Relaxed surfaces of BIr12Zn12 (Cm)

Miller indices refer to the conventional cell with roughly a = 9.8 Å, b = 8.4 Å, c = 18.3 Å, beta = 113.6°. A slab's termination, or an adsorbate's site, needn't be the most stable one. Unless it was free, the lattice is the bulk crystal's, which may come from another functional.

A (10-2) slab (6 B, 72 Ir and 72 Zn atoms), relaxed in RPBE with the first 75 atoms held:
150
Lattice="8.5137 0 0 0 20.9474 0 0 0 26.3146" pbc="T T F"
B 4.257 3.551 10.721
Zn 4.257 1.407 10.785
Zn 1.379 1.675 10.806
Zn 7.135 1.675 10.806
Zn 2.833 17.463 10.827
Zn 5.68 17.463 10.827
Zn 1.398 12.267 10.94
Zn 7.116 12.267 10.94
Zn 0 17.478 10.855
Zn 0 7.08 11.042
Zn 2.839 7.151 10.98
Zn 5.674 7.151 10.98
Zn 0 14.771 11.096
Zn 4.257 12.361 11.19
Zn 2.869 14.829 11.337
Zn 5.644 14.829 11.337
Zn 4.257 19.903 11.3
Zn 1.402 20.011 11.295
Zn 7.112 20.011 11.295
Zn 1.415 9.625 11.447
Zn 4.257 9.649 11.379
Zn 7.098 9.625 11.447
Zn 0 4.397 11.467
Zn 2.571 4.616 11.51
Zn 5.943 4.616 11.51
Ir 4.257 3.072 12.809
Ir 0 0.72 12.947
Ir 2.852 0.732 12.979
Ir 5.662 0.732 12.979
Ir 1.471 16.468 13.045
Ir 4.257 16.476 12.954
Ir 7.042 16.468 13.045
Ir 4.257 6.109 13.107
Ir 2.864 11.244 13.139
Ir 5.65 11.244 13.139
Ir 0 11.253 13.092
Ir 1.434 2.965 13.187
Ir 7.08 2.965 13.187
Ir 1.434 6.143 13.232
Ir 7.08 6.143 13.232
B 0 15.015 13.161
Ir 0 18.78 13.19
Ir 2.836 18.803 13.18
Ir 5.677 18.803 13.18
Ir 2.87 8.414 13.319
Ir 5.643 8.414 13.319
Ir 1.477 13.577 13.25
Ir 7.037 13.577 13.25
Ir 0 8.422 13.413
Ir 4.257 13.599 13.362
Zn 0 4.368 14.814
Zn 2.878 4.636 14.836
Zn 5.636 4.636 14.836
B 0 6.512 14.751
Zn 1.423 20.423 14.856
Zn 4.257 20.439 14.885
Zn 7.09 20.423 14.856
Zn 1.418 10.112 15.01
Zn 7.096 10.112 15.01
Zn 2.859 15.228 14.969
Zn 5.655 15.228 14.969
Zn 4.257 10.04 15.071
Zn 4.257 17.731 15.125
Zn 0 15.322 15.219
Zn 0 1.916 15.329
Zn 2.855 2.024 15.325
Zn 5.658 2.024 15.325
Zn 0 12.61 15.409
Zn 1.388 17.79 15.366
Zn 7.126 17.79 15.366
Zn 4.257 7.358 15.496
Zn 1.686 7.576 15.54
Zn 6.828 7.576 15.54
Zn 2.841 12.585 15.477
Zn 5.672 12.585 15.477
Zn 0 9.405 7.094
Zn 0 6.754 7.549
Zn 0 17.139 7.531
Zn 2.856 17.133 7.533
Zn 5.657 17.133 7.533
Zn 2.87 6.701 7.647
Zn 5.643 6.701 7.647
Zn 1.392 11.868 7.574
Zn 7.122 11.868 7.574
Zn 1.414 1.566 7.677
Zn 4.257 1.637 7.716
Zn 7.1 1.566 7.677
B 4.257 11.996 8.626
Ir 4.257 18.766 8.948
Ir 0 13.523 8.958
Ir 1.42 18.75 8.973
Ir 7.094 18.75 8.973
Ir 0 3.189 9.081
Ir 1.43 8.337 9.109
Ir 4.257 8.34 9.108
Ir 7.084 8.337 9.109
Ir 2.854 13.489 9.059
Ir 5.659 13.489 9.059
Ir 1.431 15.736 9.131
Ir 7.082 15.736 9.131
Ir 0 20.939 9.141
Ir 2.829 20.933 9.101
Ir 5.685 20.933 9.101
Ir 2.803 3.198 9.189
Ir 5.71 3.198 9.189
Ir 4.257 15.719 9.194
Ir 1.379 5.41 9.288
Ir 7.134 5.41 9.288
Ir 2.864 10.574 9.274
Ir 5.649 10.574 9.274
Ir 0 10.584 9.385
Ir 4.257 5.417 9.456
Ir 0 6.007 16.808
Ir 0 19.48 16.93
Ir 1.416 3.75 16.991
Ir 7.098 3.75 16.991
Ir 4.257 3.758 16.966
Ir 2.869 19.46 17.012
Ir 5.645 19.46 17.012
Ir 4.257 14.286 17.139
Ir 4.257 0.747 17.166
Ir 1.456 0.757 17.209
Ir 7.058 0.757 17.209
Ir 2.849 5.939 17.238
Ir 5.665 5.939 17.238
Ir 0 9.136 17.164
Ir 1.414 14.309 17.174
Ir 7.1 14.309 17.174
Ir 2.856 16.545 17.241
Ir 5.657 16.545 17.241
Ir 2.785 9.131 17.284
Ir 5.729 9.131 17.284
Ir 1.397 11.362 17.322
Ir 7.117 11.362 17.322
Ir 0 16.543 17.358
Ir 4.257 11.379 17.47
B 4.257 18.037 17.673
Zn 2.864 2.384 18.645
Zn 5.65 2.384 18.645
Zn 1.322 7.441 18.637
Zn 7.192 7.441 18.637
B 4.257 9.665 18.606
Zn 0 2.396 18.668
Zn 1.403 18.19 18.731
Zn 7.11 18.19 18.731
Zn 4.257 7.452 18.778
Zn 0 12.947 18.843
Zn 2.802 12.984 18.859
Zn 5.711 12.984 18.859
Zn 0 20.682 19.209

A (10-2) slab (6 B, 72 Ir and 72 Zn atoms), relaxed in RPBE with the first 87 atoms held:
150
Lattice="8.5137 0 0 0 20.9474 0 0 0 26.3146" pbc="T T F"
Zn 0 9.405 5.844
Zn 0 6.754 6.299
Zn 1.392 11.868 6.324
Zn 7.122 11.868 6.324
Zn 0 17.139 6.281
Zn 2.856 17.133 6.283
Zn 5.657 17.133 6.283
Zn 1.414 1.566 6.427
Zn 7.1 1.566 6.427
Zn 2.87 6.701 6.397
Zn 5.643 6.701 6.397
Zn 4.257 1.637 6.466
B 4.257 11.996 7.376
Ir 0 13.523 7.708
Ir 1.42 18.75 7.723
Ir 4.257 18.766 7.698
Ir 7.094 18.75 7.723
Ir 0 3.189 7.831
Ir 2.854 13.489 7.809
Ir 5.659 13.489 7.809
Ir 2.803 3.198 7.939
Ir 5.71 3.198 7.939
Ir 1.43 8.337 7.859
Ir 4.257 8.34 7.858
Ir 7.084 8.337 7.859
Ir 1.431 15.736 7.881
Ir 4.257 15.719 7.944
Ir 7.082 15.736 7.881
Ir 0 20.939 7.891
Ir 2.829 20.933 7.851
Ir 5.685 20.933 7.851
Ir 1.379 5.41 8.038
Ir 7.134 5.41 8.038
Ir 2.864 10.574 8.024
Ir 5.649 10.574 8.024
Ir 0 10.584 8.135
Ir 4.257 5.417 8.206
Zn 4.257 1.407 9.535
B 4.257 3.551 9.471
Zn 1.379 1.675 9.556
Zn 7.135 1.675 9.556
Zn 0 17.478 9.605
Zn 2.833 17.463 9.577
Zn 5.68 17.463 9.577
Zn 2.839 7.151 9.73
Zn 5.674 7.151 9.73
Zn 1.398 12.267 9.69
Zn 7.116 12.267 9.69
Zn 0 7.08 9.792
Zn 0 14.771 9.846
Zn 4.257 12.361 9.94
Zn 4.257 19.903 10.05
Zn 1.402 20.011 10.045
Zn 7.112 20.011 10.045
Zn 4.257 9.649 10.129
Zn 2.869 14.829 10.087
Zn 5.644 14.829 10.087
Zn 0 4.397 10.217
Zn 1.415 9.625 10.197
Zn 7.098 9.625 10.197
Zn 2.571 4.616 10.26
Zn 5.943 4.616 10.26
Ir 4.257 3.072 11.559
Ir 0 0.72 11.697
Ir 2.852 0.732 11.729
Ir 5.662 0.732 11.729
Ir 4.257 16.476 11.704
Ir 0 11.253 11.842
Ir 1.471 16.468 11.795
Ir 7.042 16.468 11.795
Ir 1.434 2.965 11.937
Ir 7.08 2.965 11.937
Ir 4.257 6.109 11.857
Ir 2.864 11.244 11.889
Ir 5.65 11.244 11.889
B 0 15.015 11.911
Ir 0 18.78 11.94
Ir 2.836 18.803 11.93
Ir 5.677 18.803 11.93
Ir 1.434 6.143 11.982
Ir 7.08 6.143 11.982
Ir 1.477 13.577 12
Ir 7.037 13.577 12
Ir 2.87 8.414 12.069
Ir 5.643 8.414 12.069
Ir 4.257 13.599 12.112
Ir 0 8.422 12.163
Zn 0 4.348 13.55
B 0 6.507 13.497
Zn 2.875 4.645 13.581
Zn 5.638 4.645 13.581
Zn 1.423 20.414 13.59
Zn 4.257 20.422 13.58
Zn 7.091 20.414 13.59
Zn 2.867 15.244 13.713
Zn 5.647 15.244 13.713
Zn 4.257 10.03 13.825
Zn 1.416 10.103 13.755
Zn 7.098 10.103 13.755
Zn 0 15.302 13.942
Zn 4.257 17.762 14.023
Zn 0 1.901 14.122
Zn 2.836 2.041 14.085
Zn 5.678 2.041 14.085
Zn 1.426 17.776 14.141
Zn 7.087 17.776 14.141
Zn 0 12.623 14.205
Zn 2.825 12.619 14.236
Zn 5.688 12.619 14.236
Zn 4.257 7.342 14.255
Zn 1.7 7.567 14.295
Zn 6.814 7.567 14.295
Ir 0 6.001 15.551
Ir 1.414 3.748 15.745
Ir 7.1 3.748 15.745
Ir 4.257 3.757 15.714
Ir 0 19.471 15.666
Ir 2.873 19.456 15.78
Ir 5.64 19.456 15.78
Ir 4.257 0.741 15.892
Ir 0 9.131 15.911
Ir 1.412 14.313 15.928
Ir 4.257 14.286 15.9
Ir 7.101 14.313 15.928
Ir 1.459 0.743 15.966
Ir 7.055 0.743 15.966
Ir 2.849 5.934 15.995
Ir 5.665 5.934 15.995
Ir 2.786 9.128 16.037
Ir 5.728 9.128 16.037
Ir 2.86 16.537 16.031
Ir 5.654 16.537 16.031
Ir 1.399 11.354 16.076
Ir 7.115 11.354 16.076
Ir 0 16.54 16.091
Ir 4.257 11.376 16.213
B 4.257 18.039 16.483
Zn 0 2.384 17.414
Zn 2.869 2.375 17.388
Zn 5.644 2.375 17.388
Zn 1.319 7.436 17.388
Zn 7.194 7.436 17.388
B 4.257 9.666 17.358
Zn 4.257 7.45 17.532
Zn 1.389 18.188 17.49
Zn 7.125 18.188 17.49
Zn 0 12.94 17.592
Zn 2.801 12.978 17.608
Zn 5.713 12.978 17.608
Zn 0 20.654 17.956

A (10-2) slab (6 B, 72 Ir and 72 Zn atoms), relaxed in RPBE with the first 87 atoms held:
150
Lattice="8.5137 0 0 0 20.9474 0 0 0 26.3146" pbc="T T F"
Zn 0 20.682 5.855
Zn 0 12.947 6.221
Zn 2.802 12.984 6.205
Zn 5.711 12.984 6.205
Zn 4.257 7.452 6.287
Zn 1.403 18.19 6.334
Zn 7.11 18.19 6.334
Zn 0 2.396 6.397
Zn 2.864 2.384 6.419
Zn 5.65 2.384 6.419
Zn 1.322 7.441 6.427
Zn 7.192 7.441 6.427
B 4.257 9.665 6.458
B 4.257 18.037 7.391
Ir 4.257 11.379 7.595
Ir 1.397 11.362 7.742
Ir 7.117 11.362 7.742
Ir 0 16.543 7.707
Ir 2.849 5.939 7.827
Ir 5.665 5.939 7.827
Ir 2.785 9.131 7.78
Ir 5.729 9.131 7.78
Ir 2.856 16.545 7.823
Ir 5.657 16.545 7.823
Ir 4.257 0.747 7.899
Ir 1.456 0.757 7.856
Ir 7.058 0.757 7.856
Ir 0 9.136 7.901
Ir 1.414 14.309 7.891
Ir 4.257 14.286 7.925
Ir 7.1 14.309 7.891
Ir 1.416 3.75 8.074
Ir 7.098 3.75 8.074
Ir 4.257 3.758 8.098
Ir 0 19.48 8.134
Ir 2.869 19.46 8.052
Ir 5.645 19.46 8.052
Ir 0 6.007 8.256
Zn 1.686 7.576 9.525
Zn 6.828 7.576 9.525
Zn 4.257 7.358 9.568
Zn 2.841 12.585 9.588
Zn 5.672 12.585 9.588
Zn 0 1.916 9.736
Zn 2.855 2.024 9.74
Zn 5.658 2.024 9.74
Zn 0 12.61 9.656
Zn 1.388 17.79 9.698
Zn 7.126 17.79 9.698
Zn 0 15.322 9.846
Zn 4.257 17.731 9.94
Zn 4.257 10.04 9.993
Zn 1.418 10.112 10.055
Zn 7.096 10.112 10.055
Zn 2.859 15.228 10.095
Zn 5.655 15.228 10.095
Zn 2.878 4.636 10.229
Zn 5.636 4.636 10.229
Zn 1.423 20.423 10.208
Zn 4.257 20.439 10.18
Zn 7.09 20.423 10.208
Zn 0 4.368 10.25
B 0 6.512 10.314
Ir 0 8.422 11.652
Ir 2.87 8.414 11.746
Ir 5.643 8.414 11.746
Ir 4.257 13.599 11.703
Ir 1.434 6.143 11.833
Ir 7.08 6.143 11.833
Ir 1.477 13.577 11.814
Ir 7.037 13.577 11.814
Ir 1.434 2.965 11.878
Ir 7.08 2.965 11.878
Ir 2.864 11.244 11.926
Ir 5.65 11.244 11.926
B 0 15.015 11.904
Ir 0 18.78 11.874
Ir 2.836 18.803 11.885
Ir 5.677 18.803 11.885
Ir 4.257 6.109 11.957
Ir 0 11.253 11.972
Ir 1.471 16.468 12.019
Ir 7.042 16.468 12.019
Ir 0 0.72 12.117
Ir 2.852 0.732 12.085
Ir 5.662 0.732 12.085
Ir 4.257 16.476 12.11
Ir 4.257 3.048 12.277
Zn 0 4.429 13.574
Zn 2.58 4.607 13.555
Zn 5.934 4.607 13.555
Zn 1.416 9.634 13.602
Zn 7.098 9.634 13.602
Zn 4.257 9.662 13.632
Zn 2.867 14.818 13.715
Zn 5.646 14.818 13.715
Zn 4.257 19.91 13.757
Zn 1.417 20.031 13.751
Zn 7.096 20.031 13.751
Zn 0 14.789 13.948
Zn 4.257 12.311 14.033
Zn 0 7.094 14.065
Zn 2.821 7.144 14.083
Zn 5.692 7.144 14.083
Zn 1.433 12.274 14.148
Zn 7.081 12.274 14.148
Zn 0 17.466 14.248
Zn 4.257 1.394 14.321
Zn 1.397 1.716 14.261
Zn 7.116 1.716 14.261
Zn 2.83 17.45 14.267
Zn 5.683 17.45 14.267
B 4.257 3.544 14.409
Ir 4.257 5.427 15.619
Ir 0 10.593 15.668
Ir 1.38 5.419 15.78
Ir 7.133 5.419 15.78
Ir 2.871 10.58 15.804
Ir 5.643 10.58 15.804
Ir 0 0.006 15.904
Ir 2.799 3.211 15.915
Ir 5.715 3.211 15.915
Ir 4.257 8.346 15.931
Ir 1.429 15.735 15.937
Ir 4.257 15.721 15.88
Ir 7.085 15.735 15.937
Ir 0 3.203 15.983
Ir 1.432 8.352 15.957
Ir 7.081 8.352 15.957
Ir 2.856 13.499 16.042
Ir 5.658 13.499 16.042
Ir 2.825 20.943 15.979
Ir 5.689 20.943 15.979
Ir 0 13.527 16.094
Ir 1.416 18.766 16.09
Ir 4.257 18.781 16.122
Ir 7.097 18.766 16.09
B 4.257 11.997 16.495
Zn 1.398 1.568 17.397
Zn 4.257 1.636 17.372
Zn 7.115 1.568 17.397
Zn 2.873 6.72 17.418
Zn 5.64 6.72 17.418
Zn 0 6.769 17.514
Zn 1.382 11.87 17.498
Zn 7.132 11.87 17.498
Zn 0 17.15 17.53
Zn 2.852 17.144 17.526
Zn 5.662 17.144 17.526
Zn 0 9.424 17.967

A (10-2) slab with Cl added as an adsorbate (6 B, 1 Cl, 72 Ir and 72 Zn atoms), relaxed in RPBE with the first 87 atoms held:
151
Lattice="8.5137 0 0 0 20.9474 0 0 0 26.3146" pbc="T T F"
Zn 0 9.405 5.844
Zn 0 6.754 6.299
Zn 1.392 11.868 6.324
Zn 7.122 11.868 6.324
Zn 0 17.139 6.281
Zn 2.856 17.133 6.283
Zn 5.657 17.133 6.283
Zn 1.414 1.566 6.427
Zn 7.1 1.566 6.427
Zn 2.87 6.701 6.397
Zn 5.643 6.701 6.397
Zn 4.257 1.637 6.466
B 4.257 11.996 7.376
Ir 0 13.523 7.708
Ir 1.42 18.75 7.723
Ir 4.257 18.766 7.698
Ir 7.094 18.75 7.723
Ir 0 3.189 7.831
Ir 2.854 13.489 7.809
Ir 5.659 13.489 7.809
Ir 2.803 3.198 7.939
Ir 5.71 3.198 7.939
Ir 1.43 8.337 7.859
Ir 4.257 8.34 7.858
Ir 7.084 8.337 7.859
Ir 1.431 15.736 7.881
Ir 4.257 15.719 7.944
Ir 7.082 15.736 7.881
Ir 0 20.939 7.891
Ir 2.829 20.933 7.851
Ir 5.685 20.933 7.851
Ir 1.379 5.41 8.038
Ir 7.134 5.41 8.038
Ir 2.864 10.574 8.024
Ir 5.649 10.574 8.024
Ir 0 10.584 8.135
Ir 4.257 5.417 8.206
Zn 4.257 1.407 9.535
B 4.257 3.551 9.471
Zn 1.379 1.675 9.556
Zn 7.135 1.675 9.556
Zn 0 17.478 9.605
Zn 2.833 17.463 9.577
Zn 5.68 17.463 9.577
Zn 2.839 7.151 9.73
Zn 5.674 7.151 9.73
Zn 1.398 12.267 9.69
Zn 7.116 12.267 9.69
Zn 0 7.08 9.792
Zn 0 14.771 9.846
Zn 4.257 12.361 9.94
Zn 4.257 19.903 10.05
Zn 1.402 20.011 10.045
Zn 7.112 20.011 10.045
Zn 4.257 9.649 10.129
Zn 2.869 14.829 10.087
Zn 5.644 14.829 10.087
Zn 0 4.397 10.217
Zn 1.415 9.625 10.197
Zn 7.098 9.625 10.197
Zn 2.571 4.616 10.26
Zn 5.943 4.616 10.26
Ir 4.257 3.072 11.559
Ir 0 0.72 11.697
Ir 2.852 0.732 11.729
Ir 5.662 0.732 11.729
Ir 4.257 16.476 11.704
Ir 0 11.253 11.842
Ir 1.471 16.468 11.795
Ir 7.042 16.468 11.795
Ir 1.434 2.965 11.937
Ir 7.08 2.965 11.937
Ir 4.257 6.109 11.857
Ir 2.864 11.244 11.889
Ir 5.65 11.244 11.889
B 0 15.015 11.911
Ir 0 18.78 11.94
Ir 2.836 18.803 11.93
Ir 5.677 18.803 11.93
Ir 1.434 6.143 11.982
Ir 7.08 6.143 11.982
Ir 1.477 13.577 12
Ir 7.037 13.577 12
Ir 2.87 8.414 12.069
Ir 5.643 8.414 12.069
Ir 4.257 13.599 12.112
Ir 0 8.422 12.163
Zn 0 4.35 13.538
B 0 6.511 13.5
Zn 2.877 4.634 13.568
Zn 5.636 4.634 13.568
Zn 1.422 20.408 13.589
Zn 4.257 20.418 13.581
Zn 7.092 20.408 13.589
Zn 2.867 15.251 13.708
Zn 5.646 15.251 13.707
Zn 4.257 10.017 13.835
Zn 1.412 10.11 13.753
Zn 7.102 10.11 13.753
Zn 0 15.307 13.94
Zn 4.257 17.761 14.023
Zn 0 1.894 14.109
Zn 2.838 2.028 14.074
Zn 5.675 2.028 14.074
Zn 1.426 17.774 14.141
Zn 7.088 17.774 14.141
Zn 0 12.626 14.2
Zn 2.81 12.624 14.22
Zn 5.704 12.624 14.22
Zn 4.257 7.325 14.26
Zn 1.698 7.589 14.318
Zn 6.815 7.589 14.318
Ir 0 5.98 15.548
Ir 1.41 3.718 15.729
Ir 4.257 3.731 15.705
Ir 7.104 3.717 15.729
Ir 0 19.46 15.669
Ir 2.874 19.448 15.784
Ir 5.64 19.449 15.784
Ir 4.257 0.738 15.891
Ir 0 9.136 15.909
Ir 1.41 14.307 15.921
Ir 4.257 14.275 15.87
Ir 7.103 14.307 15.921
Ir 1.456 0.738 15.958
Ir 7.058 0.738 15.958
Ir 2.83 5.897 15.974
Ir 5.684 5.897 15.974
Ir 2.859 16.534 16.029
Ir 5.654 16.534 16.029
Ir 2.809 9.159 16.098
Ir 5.705 9.159 16.097
Ir 1.401 11.354 16.082
Ir 7.113 11.355 16.082
Ir 0 16.534 16.093
Ir 4.257 11.406 16.18
B 4.257 18.031 16.486
Zn 0 2.373 17.427
Zn 2.865 2.364 17.395
Zn 5.648 2.364 17.395
Zn 1.328 7.438 17.357
Zn 4.257 7.378 17.436
Zn 7.185 7.439 17.356
B 4.257 9.788 17.518
Zn 1.39 18.18 17.492
Zn 7.124 18.18 17.492
Zn 0 12.946 17.597
Zn 2.806 12.996 17.604
Zn 5.708 12.996 17.604
Zn 0 20.649 17.955
Cl 4.259 9.687 19.338

A (10-2) slab with Cl added as an adsorbate (6 B, 1 Cl, 72 Ir and 72 Zn atoms), relaxed in RPBE with the first 87 atoms held:
151
Lattice="8.5137 0 0 0 20.9474 0 0 0 26.3146" pbc="T T F"
Zn 0 9.405 5.844
Zn 0 6.754 6.299
Zn 1.392 11.868 6.324
Zn 7.122 11.868 6.324
Zn 0 17.139 6.281
Zn 2.856 17.133 6.283
Zn 5.657 17.133 6.283
Zn 1.414 1.566 6.427
Zn 7.1 1.566 6.427
Zn 2.87 6.701 6.397
Zn 5.643 6.701 6.397
Zn 4.257 1.637 6.466
B 4.257 11.996 7.376
Ir 0 13.523 7.708
Ir 1.42 18.75 7.723
Ir 4.257 18.766 7.698
Ir 7.094 18.75 7.723
Ir 0 3.189 7.831
Ir 2.854 13.489 7.809
Ir 5.659 13.489 7.809
Ir 2.803 3.198 7.939
Ir 5.71 3.198 7.939
Ir 1.43 8.337 7.859
Ir 4.257 8.34 7.858
Ir 7.084 8.337 7.859
Ir 1.431 15.736 7.881
Ir 4.257 15.719 7.944
Ir 7.082 15.736 7.881
Ir 0 20.939 7.891
Ir 2.829 20.933 7.851
Ir 5.685 20.933 7.851
Ir 1.379 5.41 8.038
Ir 7.134 5.41 8.038
Ir 2.864 10.574 8.024
Ir 5.649 10.574 8.024
Ir 0 10.584 8.135
Ir 4.257 5.417 8.206
Zn 4.257 1.407 9.535
B 4.257 3.551 9.471
Zn 1.379 1.675 9.556
Zn 7.135 1.675 9.556
Zn 0 17.478 9.605
Zn 2.833 17.463 9.577
Zn 5.68 17.463 9.577
Zn 2.839 7.151 9.73
Zn 5.674 7.151 9.73
Zn 1.398 12.267 9.69
Zn 7.116 12.267 9.69
Zn 0 7.08 9.792
Zn 0 14.771 9.846
Zn 4.257 12.361 9.94
Zn 4.257 19.903 10.05
Zn 1.402 20.011 10.045
Zn 7.112 20.011 10.045
Zn 4.257 9.649 10.129
Zn 2.869 14.829 10.087
Zn 5.644 14.829 10.087
Zn 0 4.397 10.217
Zn 1.415 9.625 10.197
Zn 7.098 9.625 10.197
Zn 2.571 4.616 10.26
Zn 5.943 4.616 10.26
Ir 4.257 3.072 11.559
Ir 0 0.72 11.697
Ir 2.852 0.732 11.729
Ir 5.662 0.732 11.729
Ir 4.257 16.476 11.704
Ir 0 11.253 11.842
Ir 1.471 16.468 11.795
Ir 7.042 16.468 11.795
Ir 1.434 2.965 11.937
Ir 7.08 2.965 11.937
Ir 4.257 6.109 11.857
Ir 2.864 11.244 11.889
Ir 5.65 11.244 11.889
B 0 15.015 11.911
Ir 0 18.78 11.94
Ir 2.836 18.803 11.93
Ir 5.677 18.803 11.93
Ir 1.434 6.143 11.982
Ir 7.08 6.143 11.982
Ir 1.477 13.577 12
Ir 7.037 13.577 12
Ir 2.87 8.414 12.069
Ir 5.643 8.414 12.069
Ir 4.257 13.599 12.112
Ir 0 8.422 12.163
Zn 0 4.347 13.547
B 0.001 6.504 13.496
Zn 2.883 4.647 13.575
Zn 5.635 4.639 13.577
Zn 1.418 20.409 13.589
Zn 4.257 20.42 13.578
Zn 7.091 20.416 13.603
Zn 2.867 15.24 13.706
Zn 5.645 15.236 13.699
Zn 4.257 10.026 13.824
Zn 1.417 10.101 13.757
Zn 7.097 10.102 13.757
Zn 8.509 15.302 13.946
Zn 4.255 17.761 14.013
Zn 8.504 1.898 14.121
Zn 2.854 2.048 14.069
Zn 5.693 2.032 14.094
Zn 2.822 12.608 14.226
Zn 5.692 12.609 14.229
Zn 8.512 12.618 14.201
Zn 1.413 17.776 14.154
Zn 7.103 17.779 14.158
Zn 4.258 7.342 14.254
Zn 1.699 7.566 14.293
Zn 6.816 7.565 14.293
Ir 0.002 5.999 15.549
Ir 1.428 3.747 15.723
Ir 7.097 3.747 15.735
Ir 4.259 3.753 15.723
Ir 0.015 19.464 15.752
Ir 2.864 19.45 15.762
Ir 5.636 19.458 15.778
Ir 1.469 0.749 15.947
Ir 4.26 0.742 15.884
Ir 0 9.125 15.915
Ir 1.412 14.293 15.92
Ir 4.25 14.257 15.889
Ir 7.103 14.3 15.922
Ir 7.076 0.728 16.008
Ir 2.853 5.933 15.993
Ir 5.665 5.931 15.993
Ir 2.785 9.123 16.036
Ir 5.729 9.122 16.034
Ir 2.861 16.52 16.027
Ir 5.632 16.506 15.998
Ir 1.398 11.352 16.08
Ir 7.116 11.352 16.083
Ir 0.02 16.519 16.121
Ir 4.256 11.377 16.203
B 4.251 18.034 16.453
B 4.258 9.67 17.35
Zn 0.014 2.435 17.408
Zn 2.868 2.371 17.393
Zn 5.648 2.368 17.392
Zn 1.321 7.432 17.39
Zn 7.195 7.431 17.39
Zn 7.051 18.112 17.412
Zn 4.26 7.452 17.532
Zn 1.468 18.13 17.548
Zn -0.001 12.938 17.601
Zn 2.803 12.972 17.62
Zn 5.708 12.975 17.614
Zn 0.131 20.794 17.99
Cl 0.924 19.282 19.637

A (10-2) slab with OH added as an adsorbate (6 B, 1 H, 72 Ir, 1 O and 72 Zn atoms), relaxed in RPBE with the first 87 atoms held:
152
Lattice="8.5137 0 0 0 20.9474 0 0 0 26.3146" pbc="T T F"
Zn 0 9.405 5.844
Zn 0 6.754 6.299
Zn 1.392 11.868 6.324
Zn 7.122 11.868 6.324
Zn 0 17.139 6.281
Zn 2.856 17.133 6.283
Zn 5.657 17.133 6.283
Zn 1.414 1.566 6.427
Zn 7.1 1.566 6.427
Zn 2.87 6.701 6.397
Zn 5.643 6.701 6.397
Zn 4.257 1.637 6.466
B 4.257 11.996 7.376
Ir 0 13.523 7.708
Ir 1.42 18.75 7.723
Ir 4.257 18.766 7.698
Ir 7.094 18.75 7.723
Ir 0 3.189 7.831
Ir 2.854 13.489 7.809
Ir 5.659 13.489 7.809
Ir 2.803 3.198 7.939
Ir 5.71 3.198 7.939
Ir 1.43 8.337 7.859
Ir 4.257 8.34 7.858
Ir 7.084 8.337 7.859
Ir 1.431 15.736 7.881
Ir 4.257 15.719 7.944
Ir 7.082 15.736 7.881
Ir 0 20.939 7.891
Ir 2.829 20.933 7.851
Ir 5.685 20.933 7.851
Ir 1.379 5.41 8.038
Ir 7.134 5.41 8.038
Ir 2.864 10.574 8.024
Ir 5.649 10.574 8.024
Ir 0 10.584 8.135
Ir 4.257 5.417 8.206
Zn 4.257 1.407 9.535
B 4.257 3.551 9.471
Zn 1.379 1.675 9.556
Zn 7.135 1.675 9.556
Zn 0 17.478 9.605
Zn 2.833 17.463 9.577
Zn 5.68 17.463 9.577
Zn 2.839 7.151 9.73
Zn 5.674 7.151 9.73
Zn 1.398 12.267 9.69
Zn 7.116 12.267 9.69
Zn 0 7.08 9.792
Zn 0 14.771 9.846
Zn 4.257 12.361 9.94
Zn 4.257 19.903 10.05
Zn 1.402 20.011 10.045
Zn 7.112 20.011 10.045
Zn 4.257 9.649 10.129
Zn 2.869 14.829 10.087
Zn 5.644 14.829 10.087
Zn 0 4.397 10.217
Zn 1.415 9.625 10.197
Zn 7.098 9.625 10.197
Zn 2.571 4.616 10.26
Zn 5.943 4.616 10.26
Ir 4.257 3.072 11.559
Ir 0 0.72 11.697
Ir 2.852 0.732 11.729
Ir 5.662 0.732 11.729
Ir 4.257 16.476 11.704
Ir 0 11.253 11.842
Ir 1.471 16.468 11.795
Ir 7.042 16.468 11.795
Ir 1.434 2.965 11.937
Ir 7.08 2.965 11.937
Ir 4.257 6.109 11.857
Ir 2.864 11.244 11.889
Ir 5.65 11.244 11.889
B 0 15.015 11.911
Ir 0 18.78 11.94
Ir 2.836 18.803 11.93
Ir 5.677 18.803 11.93
Ir 1.434 6.143 11.982
Ir 7.08 6.143 11.982
Ir 1.477 13.577 12
Ir 7.037 13.577 12
Ir 2.87 8.414 12.069
Ir 5.643 8.414 12.069
Ir 4.257 13.599 12.112
Ir 0 8.422 12.163
Zn 0.004 4.349 13.545
B 8.511 6.506 13.497
Zn 2.875 4.64 13.575
Zn 5.638 4.634 13.57
Zn 1.422 20.414 13.588
Zn 4.257 20.424 13.582
Zn 7.091 20.415 13.59
Zn 2.86 15.235 13.706
Zn 5.646 15.263 13.694
Zn 4.253 10.014 13.81
Zn 1.42 10.11 13.778
Zn 7.099 10.111 13.756
Zn 0 15.323 13.933
Zn 4.253 17.767 14.022
Zn 0.002 1.901 14.11
Zn 2.837 2.039 14.075
Zn 5.675 2.035 14.074
Zn 1.428 17.78 14.14
Zn 7.09 17.786 14.139
Zn 4.269 7.308 14.235
Zn 5.702 12.625 14.229
Zn 8.494 12.631 14.212
Zn 1.694 7.578 14.298
Zn 6.813 7.581 14.294
Zn 2.836 12.58 14.28
Ir 8.504 5.994 15.549
Ir 1.419 3.74 15.742
Ir 4.255 3.74 15.71
Ir 7.107 3.722 15.733
Ir 0.002 19.472 15.664
Ir 4.284 14.313 15.841
Ir 2.872 19.46 15.784
Ir 5.64 19.462 15.784
Ir 4.256 0.75 15.892
Ir 8.502 9.1 15.876
Ir 1.401 14.3 15.901
Ir 7.09 14.329 15.911
Ir 1.457 0.751 15.958
Ir 7.06 0.75 15.959
Ir 2.853 5.931 15.977
Ir 5.685 5.902 15.976
Ir 5.675 9.111 15.986
Ir 2.855 16.539 16.028
Ir 5.662 16.559 16.028
Ir 2.874 9.067 16.06
Ir 7.09 11.307 16.109
Ir 0.005 16.538 16.092
Ir 1.375 11.295 16.2
Ir 4.297 11.314 16.206
B 4.252 18.046 16.48
Zn 0.006 2.385 17.429
Zn 2.866 2.376 17.401
Zn 5.648 2.376 17.398
Zn 1.315 7.436 17.361
Zn 4.306 7.465 17.449
Zn 7.164 7.472 17.37
Zn 1.389 18.194 17.494
Zn 7.133 18.198 17.495
B 2.837 10.57 17.574
Zn 5.695 12.988 17.575
Zn 8.482 12.976 17.579
Zn 2.86 13.09 17.551
Zn 0 20.658 17.955
O 2.841 10.487 18.969
H 1.948 10.313 19.311
